Relaxed crystal structures

ThAsN (P4/nmm), relaxed in r2SCAN:
{"group": "P4/nmm", "origin": 2, "cell": {"a": 3.632, "c": 8.251}, "sites": [["Th", "2c", 0.25, 0.25, 0.3304], ["As", "2a", 0.75, 0.25, 0], ["N", "2c", 0.25, 0.25, 0.6123]]}

ThAsN (P4/nmm), no spin, relaxed in r2SCAN:
{"group": "P4/nmm", "origin": 2, "cell": {"a": 4.091, "c": 7.59}, "sites": [["Th", "2c", 0.25, 0.25, 0.3484], ["As", "2a", 0.75, 0.25, 0], ["N", "2b", 0.75, 0.25, 0.5]]}

NpAsS (P4/nmm), relaxed in r2SCAN:
{"group": "P4/nmm", "origin": 2, "cell": {"a": 3.897, "c": 8.483}, "sites": [["Np", "2c", 0.25, 0.25, 0.2859], ["As", "2a", 0.75, 0.25, 0], ["S", "2c", 0.25, 0.25, 0.6306]]}

PaCAs (P4/nmm), relaxed in r2SCAN:
{"group": "P4/nmm", "origin": 2, "cell": {"a": 3.573, "c": 8.007}, "sites": [["Pa", "2c", 0.25, 0.25, 0.3293], ["As", "2a", 0.75, 0.25, 0], ["C", "2c", 0.25, 0.25, 0.6173]]}

AmAsS (P4/nmm), relaxed in r2SCAN:
{"group": "P4/nmm", "origin": 2, "cell": {"a": 3.896, "c": 8.514}, "sites": [["Am", "2c", 0.25, 0.25, 0.2973], ["As", "2a", 0.75, 0.25, 0], ["S", "2c", 0.25, 0.25, 0.6345]]}
